Relaxed point defects in NiSi (Pmmn)

Each is one defect in a periodic cell, named by the atoms that it adds and removes. Nearby atoms may have rearranged, and its site needn't be the most stable one. Unless it was free, the lattice is the bulk crystal's, which may come from another functional.

As in place of one Ni atom (AsNi31Si32), relaxed in r2SCAN:
64
Lattice="0 0 -9.3382 5.926 -6.5439 4.6691 -5.926 -6.5439 -4.6691" pbc="T T T"
Si -2.189 -5.725 -10.952
Si -2.221 -8.988 -10.947
Si -2.216 -2.458 -10.946
Si -5.181 -5.723 -10.828
Ni -3.701 -7.335 -10.079
Ni -3.698 -4.111 -10.079
As 0.745 -12.256 -8.553
Ni -2.281 -8.951 -8.618
Ni 0.746 -9.008 -8.601
Ni -5.182 -5.722 -8.588
Ni -2.207 -5.724 -8.606
Ni 0.746 -5.725 -8.61
Ni 0.745 -2.439 -8.601
Si -0.883 -10.531 -7.719
Si -0.725 -7.368 -7.742
Si -3.691 -7.339 -7.723
Si -3.689 -4.107 -7.722
Si -0.724 -4.081 -7.742
Si -2.219 -9 -6.277
Si 0.744 -9.022 -6.287
Si -2.2 -5.725 -6.262
Si 0.746 -5.724 -6.281
Si 3.689 -5.725 -6.263
Si -2.215 -2.447 -6.278
Si 0.744 -2.428 -6.286
Ni -0.739 -10.656 -5.411
Ni -3.621 -7.39 -5.407
Ni -0.71 -7.377 -5.413
Ni 2.2 -7.381 -5.414
Ni -3.618 -4.058 -5.406
Ni -0.71 -4.073 -5.413
Ni 2.2 -4.069 -5.413
Ni -2.16 -9.038 -3.95
Ni -2.156 -2.41 -3.951
Ni 0.744 -9.039 -3.931
Ni 3.649 -9.04 -3.949
Ni -2.113 -5.724 -3.929
Ni 0.746 -5.725 -3.942
Ni 3.604 -5.724 -3.931
Ni 0.744 -2.409 -3.931
Si -0.749 -10.65 -3.054
Si -3.557 -7.457 -3.051
Si 5.047 -7.458 -3.051
Si -0.694 -7.379 -3.064
Si 2.185 -7.38 -3.064
Si -0.692 -4.07 -3.063
Si 2.182 -4.07 -3.064
Si -3.552 -3.989 -3.05
Si 0.742 -12.266 -1.649
Si 0.744 -9.045 -1.583
Si 0.746 -5.725 -1.598
Si 3.679 -5.724 -1.615
Si 0.744 -2.404 -1.583
Ni -0.824 -10.599 -0.738
Ni -0.719 -7.368 -0.732
Ni 2.209 -7.37 -0.732
Ni 5.189 -7.335 -0.742
Ni -0.718 -4.081 -0.732
Ni 2.209 -4.079 -0.732
Ni 3.696 -5.724 0.732
Si 2.215 -7.368 1.597
Si 5.179 -7.34 1.614
Si 2.214 -4.081 1.597
Ni 5.106 -7.39 3.931

As in place of one Si atom (AsNi32Si31), relaxed in r2SCAN:
64
Lattice="0 0 -9.3382 5.926 -6.5439 4.6691 -5.926 -6.5439 -4.6691" pbc="T T T"
Ni -5.185 -5.726 -13.292
Si -2.208 -9.01 -10.948
As -5.185 -5.726 -10.918
Si -2.157 -5.726 -10.944
Si -2.208 -2.442 -10.948
Ni -3.643 -7.379 -10.07
Ni -3.643 -4.073 -10.07
Ni -2.232 -8.988 -8.61
Ni 0.741 -9.037 -8.601
Ni -5.185 -5.726 -8.57
Ni -2.185 -5.726 -8.607
Ni 0.741 -5.726 -8.605
Ni -2.232 -2.464 -8.61
Ni 0.741 -2.414 -8.601
Si -0.8 -10.61 -7.743
Si -0.722 -7.374 -7.733
Si -3.69 -7.348 -7.731
Si -3.69 -4.104 -7.731
Si -0.722 -4.078 -7.733
Si -2.236 -8.986 -6.279
Si 0.741 -9.014 -6.272
Si -5.185 -5.726 -6.26
Si -2.199 -5.726 -6.275
Si 0.741 -5.726 -6.272
Si 3.68 -5.726 -6.275
Si 0.741 -2.438 -6.272
Ni -0.802 -10.617 -5.4
Ni -3.689 -7.351 -5.401
Ni -0.734 -7.37 -5.4
Ni 2.215 -7.37 -5.4
Ni -3.689 -4.101 -5.401
Ni -0.734 -4.082 -5.4
Ni 2.215 -4.082 -5.4
Ni -2.213 -9.008 -3.941
Ni 0.741 -9.023 -3.942
Ni -2.206 -5.726 -3.931
Ni 0.741 -5.726 -3.941
Ni 3.688 -5.726 -3.931
Ni -2.213 -2.444 -3.941
Ni 0.741 -2.429 -3.942
Si -0.754 -10.648 -3.062
Si -3.645 -7.386 -3.073
Si -0.719 -7.376 -3.069
Si 2.2 -7.376 -3.069
Si 5.126 -7.386 -3.073
Si -3.645 -4.066 -3.073
Si -0.719 -4.076 -3.069
Si 2.2 -4.076 -3.069
Si 0.741 -9.026 -1.607
Si 3.69 -9.01 -1.61
Si 0.741 -5.726 -1.604
Si 3.638 -5.726 -1.605
Si 0.741 -2.426 -1.607
Ni -0.756 -10.645 -0.732
Ni -0.716 -7.38 -0.732
Ni 2.197 -7.38 -0.732
Ni 5.124 -7.379 -0.731
Ni -0.716 -4.072 -0.732
Ni 2.197 -4.072 -0.732
Ni 3.667 -5.726 0.732
Si 2.204 -7.374 1.606
Si 5.172 -7.348 1.607
Si 2.204 -4.078 1.606
Ni 5.17 -7.351 3.937
